Relaxed structures: R3m BaTiO3(11-20) on P31c Si3N4(10-10)

2 cells of BaTiO3(11-20) on 1 of Si3N4(10-10), with [1-102] along [0001]; the film is strained by −0.9% and −3.2% in the plane and +1.5% along its normal. The learned potential PET-MAD placed the film on the substrate, for up to three pairs of terminations. DFT then relaxed up to 6 Å on each side of the interface, with the rest of the substrate held and the rest of the film rigid, and the same atoms of each slab alone.

The strained slab of R3m BaTiO3(11-20) alone (14 Ba, 42 O and 14 Ti atoms), relaxed in r2SCAN+rVV10:
70
Lattice="5.6136 0 0 0 7.7442 0 0 0 33.6" pbc="T T F"
O 1.143 0.271 7.005
O 1.143 4.144 7.005
Ba 2.52 2.207 8.079
O 5.142 2.207 8.146
Ba 2.52 6.079 8.081
O 5.141 6.079 8.147
Ti 5.542 0.271 8.251
Ti 5.542 4.143 8.25
O 3.798 0.272 9.599
O 3.798 4.144 9.599
O 1.053 0.272 9.673
O 1.053 4.144 9.673
Ti 2.615 0.268 11.043
O 2.454 2.209 11.047
Ti 2.615 4.14 11.043
O 2.454 6.081 11.047
Ba 5.327 2.205 11.082
Ba 5.328 6.077 11.082
O 3.871 0.274 12.448
O 3.871 4.146 12.448
O 1.05 0.274 12.534
O 1.05 4.146 12.534
Ti 5.401 0.243 13.927
Ba 2.531 2.199 13.928
O 5.275 2.22 13.932
Ti 5.401 4.115 13.927
Ba 2.531 6.071 13.928
O 5.275 6.093 13.932
O 1.046 0.285 15.344
O 1.046 4.157 15.344
O 3.852 0.283 15.392
O 3.852 4.155 15.392
Ti 2.594 0.243 16.797
O 2.469 2.22 16.802
Ba 5.338 2.199 16.797
Ti 2.594 4.115 16.797
O 2.469 6.093 16.802
Ba 5.338 6.071 16.797
O 3.853 0.285 18.214
O 3.853 4.157 18.214
O 1.046 0.283 18.262
O 1.046 4.155 18.262
Ti 5.401 0.243 19.666
Ba 2.531 2.199 19.667
O 5.275 2.22 19.672
Ti 5.401 4.115 19.666
Ba 2.531 6.071 19.667
O 5.275 6.093 19.672
O 1.046 0.285 21.084
O 3.852 0.283 21.131
O 1.046 4.157 21.084
O 3.852 4.155 21.131
Ba 5.331 2.207 22.505
Ba 5.331 6.079 22.505
Ti 2.616 0.263 22.559
O 2.452 2.221 22.551
Ti 2.616 4.135 22.559
O 2.452 6.093 22.551
O 1.057 0.279 23.934
O 1.057 4.151 23.934
O 3.799 0.281 23.997
O 3.799 4.153 23.997
Ti 5.542 0.279 25.347
Ti 5.542 4.151 25.347
Ba 2.526 2.214 25.535
O 5.137 2.217 25.461
Ba 2.526 6.086 25.535
O 5.137 6.089 25.461
O 1.129 0.278 26.607
O 1.129 4.15 26.607

The interface (14 Ba, 48 N, 42 O, 36 Si and 14 Ti atoms), relaxed in r2SCAN+rVV10:
154
Lattice="5.6136 0 0 0 7.7442 0 0 0 53.76" pbc="T T F"
Si 5.57 0.753 6.655
N 1.598 1.053 6.798
N 2.188 3.832 6.932
N 4.275 1.631 7.128
N 0.08 6.882 7.147
Si 2.639 2.337 7.279
N 2.951 6.314 7.504
Si 1.681 7.311 7.758
Si 2.659 4.718 8.247
Si 4.455 6.425 8.266
Si 4.406 1.581 8.946
N 4.346 4.861 8.943
N 2.893 2.305 9.097
N 0.167 2.429 9.434
N 1.585 7.73 9.427
N 4.462 7.704 9.441
N 1.467 4.974 9.561
Si 5.582 4.106 9.872
Si 1.6 1.611 9.959
Si 1.617 6.413 10.511
Si 4.442 7.4 11.114
N 0.223 6.506 11.532
N 3.018 6.502 11.509
N 5.298 3.872 11.604
N 1.53 1.687 11.68
N 4.337 1.158 11.985
Si 5.612 2.301 12.255
Si 5.612 5.221 12.639
Si 2.806 1.349 12.805
Si 2.806 6.173 13.189
N 1.53 5.03 13.459
N 2.491 0 13.84
N 4.337 5.559 13.765
N 0.218 2.664 13.942
N 3.025 2.628 13.963
Si 1.64 3.558 14.376
Si 4.447 2.557 14.954
Si 2.806 0.222 15.526
Si 4.447 5.501 15.497
N 4.337 1.028 15.77
N 1.644 3.872 16.076
N 4.45 3.872 16.076
N 0.218 6.324 16.096
N 3.025 6.324 16.055
N 1.53 1.028 16.381
Si 5.612 0.222 16.625
Si 1.64 5.501 16.654
Si 1.64 2.557 17.197
Si 4.447 3.558 17.775
N 0.218 2.628 18.188
N 3.025 2.664 18.209
N 5.298 0 18.311
N 1.53 5.559 18.387
N 4.337 5.03 18.692
Si 5.612 6.173 18.962
Si 5.612 1.349 19.346
Si 2.806 5.221 19.512
Si 2.806 2.301 19.896
N 1.53 1.158 20.166
N 4.362 1.727 20.488
N 2.51 3.88 20.574
N 0.208 6.506 20.645
N 3.031 6.501 20.638
Si 1.635 7.408 21.043
Si 4.428 6.414 21.661
Si 4.412 1.638 22.222
Si 2.778 4.101 22.291
N 4.274 4.963 22.628
N 4.396 0.003 22.733
N 2.971 2.441 22.747
N 1.632 7.727 22.705
N 0.076 2.347 23.136
N 1.531 4.872 23.192
Si 1.622 1.581 23.305
Si 5.503 4.632 23.888
Si 1.643 6.451 23.859
Si 4.423 7.323 24.402
N 0.113 6.294 24.635
N 1.486 1.53 25.046
Si 5.479 2.234 24.957
N 2.873 6.816 24.986
N 5.219 3.812 25.358
N 4.372 0.998 25.457
Si 2.692 0.62 25.819
Ba 0.632 5.687 27.211
O 2.279 0.267 27.341
O 2.166 3.781 27.502
O 3.695 5.889 28.538
Ba 0.711 1.982 28.668
O 3.725 1.965 28.78
Ti 3.325 3.942 28.784
Ti 3.447 0.003 28.927
O 2.167 0.02 30.13
O 5.059 3.972 30.08
O 4.984 7.741 30.109
O 2.207 3.915 30.206
O 0.76 1.963 31.502
Ti 0.617 3.954 31.489
Ti 0.625 0.017 31.574
Ba 3.517 2.001 31.608
Ba 3.515 5.823 31.598
O 0.78 5.866 31.644
O 4.971 0.053 32.95
O 4.976 3.91 32.936
O 2.174 0.058 33.016
O 2.187 3.91 33.05
Ti 3.442 0.016 34.427
Ba 0.698 1.973 34.428
O 3.567 1.994 34.432
Ti 3.442 3.888 34.427
Ba 0.698 5.845 34.428
O 3.567 5.866 34.432
O 2.183 0.058 35.844
O 2.183 3.93 35.844
O 4.99 0.057 35.892
O 4.99 3.929 35.892
Ti 0.635 0.016 37.297
O 0.761 1.994 37.302
Ba 3.505 1.973 37.297
Ti 0.635 3.888 37.297
Ba 3.505 5.845 37.297
O 0.761 5.866 37.302
O 4.99 0.058 38.714
O 4.99 3.93 38.714
O 2.184 0.057 38.761
O 2.184 3.929 38.761
Ti 3.442 0.016 40.166
Ba 0.698 1.973 40.167
O 3.567 1.994 40.172
Ti 3.442 3.888 40.166
Ba 0.698 5.845 40.167
O 3.567 5.866 40.172
O 2.183 0.058 41.584
O 4.99 0.057 41.631
O 2.183 3.93 41.584
O 4.99 3.929 41.631
Ba 3.512 1.98 43.005
Ba 3.512 5.852 43.005
Ti 0.614 0.036 43.059
O 0.777 1.995 43.051
Ti 0.614 3.908 43.059
O 0.777 5.867 43.051
O 2.172 0.053 44.434
O 2.172 3.925 44.434
O 5.044 0.055 44.497
O 5.044 3.927 44.497
Ti 3.301 0.052 45.847
Ti 3.301 3.924 45.847
Ba 0.703 1.988 46.034
O 3.706 1.99 45.961
Ba 0.703 5.86 46.034
O 3.706 5.862 45.961
O 2.1 0.052 47.106
O 2.1 3.924 47.106
